Relaxed structures: Fm-3m LaSb(100) on P42/mnm SnO2(110)

2 cells of LaSb(100) on 2 of SnO2(110), with [010] along [001]; the film is strained by +2.8% and −2.0% in the plane and +0.2% along its normal. The learned potential PET-MAD placed the film on the substrate, for up to three pairs of terminations. DFT then relaxed up to 6 Å on each side of the interface, with the rest of the substrate held and the rest of the film rigid, and the same atoms of each slab alone.

The interface (8 La, 48 O, 8 Sb and 24 Sn atoms), relaxed in r2SCAN+rVV10:
88
Lattice="6.4097 0 0 0 6.7203 0 0 0 44.8" pbc="T T F"
O 3.204 0 6.962
O 6.409 0 6.962
O 1.602 2.111 8.135
O 4.807 2.111 8.135
O 1.602 4.6 8.133
O 4.806 4.6 8.133
Sn 1.602 6.716 8.128
Sn 4.807 6.716 8.128
Sn 3.204 3.356 8.398
Sn 6.409 3.356 8.398
O 0.001 6.716 9.575
O 3.206 6.716 9.575
O -0.001 3.359 10.391
O 3.204 3.359 10.391
Sn 0 6.718 11.622
Sn 3.205 6.718 11.622
O 1.603 1.313 11.668
O 4.807 1.313 11.668
Sn 1.602 3.358 11.711
Sn 4.807 3.358 11.711
O 1.602 5.403 11.67
O 4.807 5.403 11.67
O 0 3.36 12.968
O 3.205 3.36 12.968
O 0 0 13.716
O 3.205 0 13.716
Sn 1.602 0 15.022
Sn 4.807 0 15.022
O 1.602 2.054 15.022
O 4.807 2.054 15.022
Sn 0 3.36 15.022
Sn 3.205 3.36 15.022
O 1.602 4.666 15.022
O 4.807 4.666 15.022
O 0 0 16.328
O 3.205 0 16.328
O 0 3.36 17.076
O 3.205 3.36 17.076
Sn 0 0 18.382
Sn 3.205 0 18.382
O 1.602 1.306 18.382
O 4.807 1.306 18.382
Sn 1.602 3.36 18.382
Sn 4.807 3.36 18.382
O 1.602 5.414 18.382
O 4.807 5.414 18.382
O 0 3.36 19.688
O 3.205 3.36 19.688
O 0 0 20.436
O 3.205 0 20.436
Sn 0.004 3.363 21.712
Sn 3.202 3.362 21.701
O 1.599 4.658 21.701
O 4.812 4.665 21.733
Sn 4.816 0.002 21.773
O 1.599 2.048 21.762
O 4.811 2.058 21.758
Sn 1.595 6.708 21.755
O 0.015 6.666 23.112
O 3.192 6.683 23.062
O 3.181 3.434 23.727
O 0.024 3.448 23.769
O 4.769 1.338 24.783
Sn 4.792 3.316 24.959
Sn 1.621 3.475 25.033
Sn 3.24 0.064 25.123
O 1.679 5.468 25.155
Sn 6.372 6.711 25.244
O 1.705 1.44 25.262
O 4.739 5.335 25.281
O 6.353 3.285 26.439
O 3.187 3.385 26.411
La 1.016 1.557 27.771
La 4.437 4.252 28.1
Sb 4.162 0.787 28.175
Sb 1.18 5.157 28.878
Sb 1.267 0.075 31.284
La 4.49 0.12 31.297
Sb 4.512 3.48 31.442
La 1.317 3.376 31.481
Sb 4.493 0.034 34.633
Sb 1.288 3.394 34.633
La 1.293 0.037 34.668
La 4.497 3.397 34.668
La 4.496 0.037 37.79
La 1.292 3.398 37.79
Sb 1.291 0.037 37.954
Sb 4.496 3.397 37.954

The strained slab of Fm-3m LaSb(100) alone (8 La and 8 Sb atoms), relaxed in r2SCAN+rVV10:
16
Lattice="6.4097 0 0 0 6.7203 0 0 0 23.04" pbc="T T F"
Sb 4.754 0.259 6.59
Sb 1.549 3.619 6.59
La 1.549 0.259 6.722
La 4.753 3.619 6.722
Sb 1.548 0.257 9.904
La 4.753 0.255 9.864
La 1.548 3.615 9.864
Sb 4.752 3.617 9.904
Sb 4.749 0.248 13.129
Sb 1.544 3.608 13.129
La 1.548 0.251 13.164
La 4.753 3.611 13.164
La 4.752 0.252 16.285
La 1.547 3.612 16.285
Sb 1.547 0.251 16.449
Sb 4.752 3.611 16.449
